Relaxed structures from a DFT study of an adatom of F on free-standing monolayer 1T-HfSe2

They can include metastable forms and reference structures, such as a clean host or a free molecule. Learned potentials proposed many of the starting structures, and made any amorphous part.

A slab (FHf36Se72, charge -1), relaxed in HSE06:
109
Lattice="22.623 0 0 -11.3115 19.5921 0 0 0 19" pbc="T T F"
Se 9.411 1.08 7.189
Se 13.216 1.08 7.188
Se 7.505 4.333 7.211
Se 11.313 4.347 7.168
Se 15.12 4.333 7.209
Se -1.868 7.596 7.22
Se 1.873 7.596 7.221
Se 5.642 7.608 7.19
Se 9.422 7.623 7.168
Se 13.204 7.623 7.167
Se 16.985 7.609 7.188
Se -3.765 10.887 7.17
Se 0.002 10.878 7.169
Se 3.769 10.887 7.171
Se 7.544 10.904 7.19
Se 11.313 10.927 7.21
Se 15.082 10.904 7.188
Se -5.667 14.174 7.219
Se -1.889 14.154 7.169
Se 1.894 14.154 7.169
Se 5.671 14.174 7.221
Se -3.796 17.415 7.22
Se 0.002 17.411 7.17
Se 3.8 17.414 7.22
Se 5.597 1.068 7.312
Se 17.03 1.068 7.311
Se 3.724 4.312 7.313
Se 18.903 4.312 7.31
Se 9.441 14.213 7.312
Se 13.186 14.212 7.311
Se 0.002 4.308 7.362
Se -7.578 17.439 7.361
Se 7.583 17.438 7.363
Se 1.702 0.982 7.748
Se 20.925 0.982 7.748
Se 11.313 17.629 7.748
Hf 11.313 -0.002 8.726
Hf 9.426 3.262 8.732
Hf 13.2 3.262 8.731
Hf 7.539 6.531 8.733
Hf 11.313 6.531 8.716
Hf 15.088 6.531 8.731
Hf -5.652 9.797 8.725
Hf -1.884 9.796 8.737
Hf 1.888 9.796 8.738
Hf 5.656 9.797 8.727
Hf 9.426 9.799 8.732
Hf 13.201 9.799 8.731
Hf -3.769 13.061 8.737
Hf 0.002 13.061 8.717
Hf 3.773 13.062 8.738
Hf -1.883 16.328 8.738
Hf 1.887 16.328 8.738
Hf 5.653 3.262 8.842
Hf 16.974 3.262 8.839
Hf -3.76 6.528 8.783
Hf 0.002 6.53 8.829
Hf 3.764 6.528 8.786
Hf -7.537 13.07 8.784
Hf 7.54 13.07 8.785
Hf 11.314 13.066 8.841
Hf -5.655 16.327 8.828
Hf 5.659 16.328 8.83
Hf -3.775 19.586 8.784
Hf 3.778 19.586 8.784
Hf -1.88 3.265 8.982
Hf 1.884 3.264 8.984
Hf -9.423 16.329 8.981
Hf 9.428 16.329 8.984
Hf -7.542 19.589 8.984
Hf 7.546 19.59 8.983
Hf 0.002 0 9.909
Se 7.589 2.18 10.339
Se 11.314 2.177 10.286
Se 15.038 2.181 10.338
Se 9.437 5.447 10.281
Se 13.19 5.448 10.28
Se 5.684 5.481 10.34
Se 16.943 5.481 10.337
Se -3.776 8.742 10.302
Se 3.779 8.742 10.304
Se 7.542 8.708 10.287
Se 11.314 8.697 10.281
Se 15.084 8.708 10.286
Se 0.002 8.761 10.321
Se 9.408 11.931 10.339
Se 13.219 11.931 10.338
Se -5.628 11.95 10.303
Se -1.874 11.979 10.286
Se 1.878 11.979 10.286
Se 5.631 11.95 10.304
Se -3.723 15.212 10.32
Se 0.002 15.228 10.286
Se 3.726 15.212 10.321
Se -1.85 18.493 10.303
Se 1.854 18.493 10.303
Se -1.915 5.566 10.422
Se 1.918 5.566 10.424
Se -7.448 15.15 10.422
Se 7.452 15.15 10.423
Se -5.531 18.469 10.423
Se 5.535 18.47 10.423
Se 3.853 2.223 10.502
Se 18.773 2.225 10.5
Se 11.314 15.145 10.501
Se 0.001 2.589 10.695
Se -9.067 18.296 10.694
Se 9.072 18.299 10.695
F 0.005 0 11.833

A slab (FHf36Se72, charge -2, net moment 1 μB), relaxed in r2SCAN+rVV10:
109
Lattice="22.5286 0 0 -11.2643 19.5103 0 0 0 19" pbc="T T F"
Se 1.845 1.063 6.931
Se 5.621 1.074 6.919
Se 9.388 1.076 6.915
Se 13.154 1.074 6.917
Se 16.932 1.063 6.93
Se 20.652 1.106 6.948
Se -0.005 4.335 6.936
Se 3.743 4.328 6.916
Se 7.506 4.333 6.908
Se 11.269 4.332 6.901
Se 15.034 4.329 6.919
Se 18.781 4.336 6.929
Se -1.876 7.585 6.936
Se 1.871 7.587 6.925
Se 5.628 7.59 6.917
Se 9.387 7.591 6.906
Se 13.149 7.59 6.916
Se 16.904 7.587 6.923
Se -3.752 10.839 6.932
Se -0.001 10.838 6.926
Se 3.752 10.844 6.927
Se 15.024 10.843 6.92
Se 7.51 10.852 6.916
Se 11.267 10.853 6.922
Se -5.632 14.09 6.937
Se -1.877 14.087 6.93
Se 1.88 14.089 6.936
Se 5.63 14.093 6.934
Se 9.388 14.129 6.932
Se 13.146 14.094 6.934
Se -7.511 17.336 6.936
Se -3.757 17.335 6.921
Se 0.003 17.335 6.925
Se 3.757 17.336 6.929
Se 7.491 17.329 6.95
Se 11.286 17.329 6.947
Hf 15.058 -0.002 8.48
Hf 1.856 3.217 8.482
Hf 5.622 3.244 8.465
Hf 9.388 3.247 8.461
Hf 13.152 3.245 8.462
Hf 16.917 3.218 8.48
Hf 20.65 3.234 8.507
Hf -0.001 6.491 8.494
Hf 3.749 6.494 8.474
Hf 7.508 6.504 8.462
Hf 11.268 6.504 8.461
Hf 15.025 6.494 8.472
Hf 18.772 6.492 8.494
Hf -1.879 9.75 8.49
Hf 1.879 9.752 8.487
Hf 5.637 9.764 8.474
Hf 9.388 9.767 8.465
Hf 13.138 9.763 8.474
Hf 16.892 9.752 8.487
Hf -3.76 13.008 8.49
Hf 0.002 13.008 8.49
Hf 3.764 13.011 8.494
Hf 7.529 13.04 8.483
Hf 11.247 13.04 8.482
Hf 15.009 13.01 8.496
Hf -5.642 16.263 8.496
Hf -1.878 16.261 8.487
Hf 1.885 16.264 8.493
Hf 5.647 16.267 8.507
Hf 13.128 16.265 8.51
Hf -7.548 19.507 8.482
Hf -3.765 19.508 8.473
Hf 0.011 19.508 8.472
Hf 7.574 19.473 8.548
Hf 11.201 19.472 8.55
Hf 9.388 16.332 8.551
Se 3.754 2.166 10.036
Se 7.509 2.171 10.028
Se 11.263 2.171 10.021
Se 15.017 2.167 10.04
Se 1.882 5.415 10.036
Se 5.635 5.416 10.025
Se 9.385 5.418 10.015
Se 13.137 5.416 10.024
Se 16.888 5.414 10.035
Se 0.001 8.671 10.044
Se 3.759 8.667 10.037
Se 7.512 8.668 10.023
Se 11.26 8.668 10.029
Se 15.011 8.666 10.032
Se -5.633 11.919 10.048
Se -1.879 11.922 10.043
Se 1.876 11.919 10.046
Se 5.637 11.918 10.036
Se 9.386 11.922 10.039
Se 13.133 11.918 10.037
Se -3.753 15.175 10.045
Se -0.004 15.175 10.05
Se -5.634 18.434 10.036
Se -1.878 18.433 10.033
Se 1.876 18.433 10.034
Se 0 2.176 10.071
Se 18.771 2.175 10.065
Se -1.879 5.428 10.055
Se -3.759 8.672 10.05
Se -7.502 15.169 10.061
Se 3.746 15.17 10.053
Se 7.501 15.169 10.071
Se 11.27 15.168 10.068
Se -9.379 18.423 10.069
Se 5.623 18.423 10.067
Se 9.385 18.427 10.094
F 9.392 18.436 12.099

A slab (FHf36Se72, charge -2, net moment 1 μB), relaxed in r2SCAN+rVV10:
109
Lattice="22.5286 0 0 -11.2643 19.5103 0 0 0 19" pbc="T T F"
Se 9.371 1.08 7.2
Se 13.16 1.08 7.194
Se 7.475 4.316 7.225
Se 11.265 4.331 7.173
Se 15.057 4.316 7.218
Se -1.86 7.564 7.224
Se 1.865 7.563 7.222
Se 5.62 7.577 7.198
Se 9.382 7.591 7.173
Se 13.149 7.593 7.176
Se 16.912 7.578 7.186
Se -3.75 10.844 7.171
Se 0.001 10.833 7.16
Se 3.755 10.842 7.172
Se 7.515 10.858 7.19
Se 11.266 10.884 7.218
Se 15.017 10.859 7.185
Se -5.645 14.119 7.226
Se -1.884 14.096 7.163
Se 1.887 14.097 7.168
Se 5.649 14.116 7.221
Se -3.783 17.346 7.224
Se 0.002 17.343 7.174
Se 3.784 17.345 7.221
Se 5.572 1.066 7.323
Se 16.96 1.065 7.319
Se 3.709 4.294 7.321
Se 18.823 4.296 7.313
Se 9.402 14.157 7.318
Se 13.131 14.155 7.315
Se 0.003 4.29 7.372
Se -7.548 17.369 7.373
Se 7.552 17.368 7.37
Se 20.832 0.984 7.747
Se 11.268 17.551 7.749
Se 1.699 0.982 7.752
Hf 11.265 0.001 8.732
Hf 9.39 3.253 8.747
Hf 13.142 3.256 8.743
Hf 7.51 6.507 8.747
Hf 11.268 6.507 8.727
Hf 15.024 6.508 8.739
Hf -5.631 9.756 8.728
Hf -1.88 9.757 8.735
Hf 1.877 9.759 8.737
Hf 5.632 9.756 8.73
Hf 9.389 9.755 8.741
Hf 13.147 9.758 8.739
Hf -3.755 13.004 8.736
Hf -0.002 13.005 8.712
Hf 3.753 13.005 8.735
Hf -1.875 16.256 8.739
Hf 1.874 16.258 8.736
Hf 15.021 -0.002 8.789
Hf 16.899 3.254 8.846
Hf -3.751 6.51 8.789
Hf 0 6.51 8.835
Hf 3.749 6.508 8.794
Hf -7.503 13.006 8.79
Hf 7.508 13.009 8.788
Hf 11.267 13.007 8.845
Hf -5.629 16.256 8.836
Hf 5.632 16.259 8.831
Hf -3.756 19.505 8.795
Hf 5.631 3.252 8.855
Hf 3.756 -0.002 8.993
Hf 18.775 0.002 8.987
Hf -1.878 3.261 8.987
Hf 1.877 3.257 8.993
Hf -9.382 16.253 8.989
Hf 9.388 16.257 8.986
Hf 0.001 0.001 9.907
Se 11.265 2.166 10.295
Se 14.975 2.172 10.349
Se 9.396 5.426 10.292
Se 13.135 5.427 10.296
Se 16.87 5.458 10.343
Se -3.76 8.709 10.313
Se -0.001 8.726 10.321
Se 3.76 8.709 10.312
Se 7.508 8.673 10.294
Se 11.266 8.662 10.297
Se 15.019 8.671 10.291
Se -5.603 11.9 10.312
Se -1.868 11.928 10.282
Se 1.867 11.929 10.287
Se 5.604 11.901 10.305
Se 9.368 11.882 10.348
Se 13.161 11.882 10.344
Se -3.708 15.146 10.322
Se 3.707 15.147 10.319
Se 0 15.162 10.29
Se -1.843 18.413 10.311
Se 1.845 18.414 10.305
Se 7.556 2.171 10.354
Se -1.91 5.544 10.43
Se 1.909 5.543 10.43
Se 5.657 5.46 10.353
Se -7.418 15.084 10.432
Se 7.419 15.087 10.427
Se -5.511 18.393 10.431
Se 5.511 18.392 10.426
Se 3.833 2.213 10.512
Se 18.694 2.214 10.506
Se 11.263 15.082 10.507
Se -0.003 2.575 10.7
Se -9.037 18.222 10.7
Se 9.039 18.225 10.695
F 0.001 0.003 11.84

A slab (FHf36Se72, net moment 1 μB), relaxed in rev-vdW-DF2:
109
Lattice="22.4991 0 0 -11.2495 19.4848 0 0 0 19" pbc="T T F"
Se 0.001 10.818 7.15
Se -1.881 14.077 7.15
Se 1.883 14.077 7.15
Se 9.358 1.075 7.173
Se 13.143 1.075 7.173
Se 7.461 4.307 7.195
Se 11.251 4.324 7.152
Se 15.041 4.307 7.196
Se -1.858 7.553 7.203
Se 1.86 7.553 7.203
Se 5.61 7.567 7.172
Se 9.37 7.581 7.152
Se 13.132 7.581 7.152
Se 16.892 7.567 7.173
Se -3.745 10.827 7.152
Se 3.747 10.828 7.152
Se 7.502 10.846 7.172
Se 14.999 10.845 7.172
Se 11.251 10.872 7.194
Se -5.637 14.099 7.202
Se 5.64 14.099 7.202
Se -3.778 17.32 7.202
Se 0.001 17.317 7.152
Se 3.781 17.32 7.203
Se 5.562 1.062 7.297
Se 16.939 1.062 7.298
Se 0.001 4.282 7.349
Se 3.7 4.286 7.297
Se 18.801 4.286 7.298
Se 9.389 14.139 7.297
Se 13.112 14.139 7.296
Se -7.54 17.345 7.348
Se 7.543 17.345 7.348
Se 1.689 0.975 7.727
Se 20.813 0.975 7.727
Se 11.251 17.537 7.727
Hf 11.251 0 8.726
Hf 9.375 3.245 8.733
Hf 13.127 3.245 8.733
Hf 7.498 6.496 8.732
Hf 11.251 6.496 8.718
Hf 15.004 6.496 8.733
Hf -5.622 9.743 8.726
Hf -1.875 9.743 8.737
Hf 1.878 9.743 8.736
Hf 5.625 9.743 8.725
Hf 9.374 9.746 8.732
Hf 13.128 9.745 8.732
Hf -3.749 12.989 8.736
Hf 0.001 12.991 8.712
Hf 3.752 12.99 8.736
Hf -1.873 16.24 8.736
Hf 1.876 16.24 8.736
Hf 5.624 3.247 8.848
Hf 16.878 3.246 8.849
Hf -3.741 6.492 8.784
Hf 0.002 6.496 8.831
Hf 3.744 6.493 8.783
Hf -7.497 12.998 8.783
Hf 7.5 12.998 8.783
Hf 11.251 12.993 8.847
Hf -5.624 16.238 8.83
Hf 5.626 16.239 8.831
Hf -3.755 19.481 8.783
Hf 3.757 19.481 8.784
Hf 3.751 0.001 8.988
Hf 18.751 0 8.987
Hf -1.873 3.248 8.988
Hf 1.876 3.249 8.987
Hf -9.372 16.238 8.986
Hf 9.375 16.237 8.988
Hf 0.001 0 9.912
Se 11.25 2.164 10.306
Se 9.384 5.418 10.301
Se 13.117 5.418 10.301
Se -3.754 8.697 10.323
Se 0.001 8.716 10.34
Se 3.757 8.697 10.322
Se 7.5 8.662 10.305
Se 11.251 8.651 10.3
Se 15.002 8.661 10.306
Se -5.595 11.886 10.322
Se -1.863 11.915 10.303
Se 1.865 11.914 10.303
Se 5.598 11.885 10.322
Se -3.7 15.128 10.339
Se 0.001 15.143 10.303
Se 3.703 15.128 10.339
Se -1.84 18.39 10.322
Se 1.842 18.39 10.323
Se 7.549 2.168 10.36
Se 14.953 2.167 10.36
Se -1.905 5.541 10.445
Se 1.908 5.541 10.445
Se 5.652 5.454 10.359
Se 16.85 5.454 10.36
Se 9.354 11.866 10.359
Se 13.148 11.866 10.359
Se -7.404 15.064 10.444
Se 7.407 15.064 10.444
Se -5.497 18.367 10.444
Se 5.5 18.367 10.444
Se 3.831 2.211 10.523
Se 18.671 2.212 10.523
Se 11.251 15.063 10.522
Se 0.002 2.586 10.715
Se -9.01 18.192 10.714
Se 9.012 18.193 10.714
F 0.001 0.003 11.85

A slab (FHf36Se72, charge -1), relaxed in rev-vdW-DF2:
109
Lattice="22.4991 0 0 -11.2495 19.4848 0 0 0 19" pbc="T T F"
Se 11.251 4.323 7.141
Se 9.37 7.581 7.142
Se 13.132 7.581 7.142
Se -3.744 10.827 7.145
Se 0.002 10.817 7.144
Se 3.747 10.827 7.145
Se -1.88 14.076 7.144
Se 1.884 14.077 7.143
Se 0.002 17.315 7.145
Se 9.358 1.073 7.164
Se 13.145 1.073 7.164
Se 7.461 4.307 7.185
Se 15.041 4.307 7.185
Se -1.857 7.552 7.198
Se 1.86 7.552 7.198
Se 5.609 7.567 7.164
Se 16.894 7.567 7.165
Se 7.502 10.846 7.165
Se 15 10.846 7.165
Se 11.251 10.871 7.185
Se -5.637 14.099 7.198
Se 5.641 14.099 7.198
Se -3.779 17.319 7.197
Se 3.782 17.319 7.197
Se 5.564 1.061 7.288
Se 16.938 1.061 7.288
Se 0.002 4.284 7.339
Se 3.702 4.287 7.288
Se 18.8 4.287 7.288
Se 9.389 14.137 7.289
Se 13.114 14.136 7.288
Se -7.538 17.342 7.339
Se 7.541 17.343 7.339
Se 1.688 0.974 7.719
Se 20.814 0.974 7.719
Se 11.251 17.537 7.72
Hf 9.375 3.243 8.72
Hf 13.127 3.243 8.721
Hf 7.497 6.496 8.721
Hf 11.251 6.495 8.708
Hf 15.006 6.496 8.721
Hf -5.621 9.744 8.717
Hf -1.875 9.742 8.73
Hf 1.878 9.742 8.73
Hf 5.624 9.743 8.716
Hf 9.373 9.745 8.721
Hf 13.13 9.745 8.722
Hf -3.749 12.989 8.73
Hf 0.001 12.99 8.705
Hf 3.752 12.99 8.73
Hf -1.873 16.238 8.73
Hf 1.876 16.238 8.73
Hf 0.001 19.482 8.716
Hf 5.624 3.246 8.837
Hf 16.879 3.245 8.837
Hf -3.739 6.492 8.777
Hf 0.001 6.494 8.827
Hf 3.742 6.492 8.777
Hf -7.496 12.999 8.777
Hf 7.498 12.999 8.778
Hf 11.251 12.992 8.838
Hf -5.625 16.238 8.827
Hf 5.629 16.239 8.827
Hf -3.756 19.478 8.777
Hf 3.758 19.478 8.776
Hf 3.75 0.001 8.972
Hf 18.753 0.001 8.972
Hf -1.874 3.246 8.971
Hf 1.876 3.245 8.972
Hf -9.374 16.237 8.972
Hf 9.378 16.237 8.972
Hf 0.002 -0.001 9.916
Se 7.549 2.169 10.348
Se 11.251 2.165 10.293
Se 14.953 2.169 10.348
Se 9.385 5.417 10.287
Se 13.117 5.417 10.287
Se 5.653 5.452 10.348
Se 16.849 5.452 10.348
Se 11.251 8.65 10.288
Se -3.755 8.696 10.313
Se 0.002 8.715 10.331
Se 3.758 8.695 10.313
Se 7.501 8.66 10.294
Se 15.001 8.66 10.294
Se -5.595 11.884 10.313
Se -1.862 11.914 10.294
Se 1.866 11.914 10.294
Se 5.599 11.884 10.313
Se 9.356 11.864 10.348
Se 13.147 11.864 10.348
Se -3.7 15.127 10.331
Se 0.002 15.143 10.294
Se 3.704 15.127 10.331
Se -1.839 18.39 10.312
Se 1.843 18.39 10.312
Se -1.906 5.536 10.435
Se 1.909 5.536 10.435
Se -7.407 15.065 10.435
Se 7.411 15.065 10.435
Se -5.499 18.369 10.435
Se 5.503 18.369 10.435
Se 3.83 2.21 10.511
Se 18.672 2.211 10.511
Se 11.251 15.063 10.511
Se 0.001 2.582 10.702
Se -9.012 18.193 10.702
Se 9.016 18.194 10.702
F 0.001 0.002 11.859
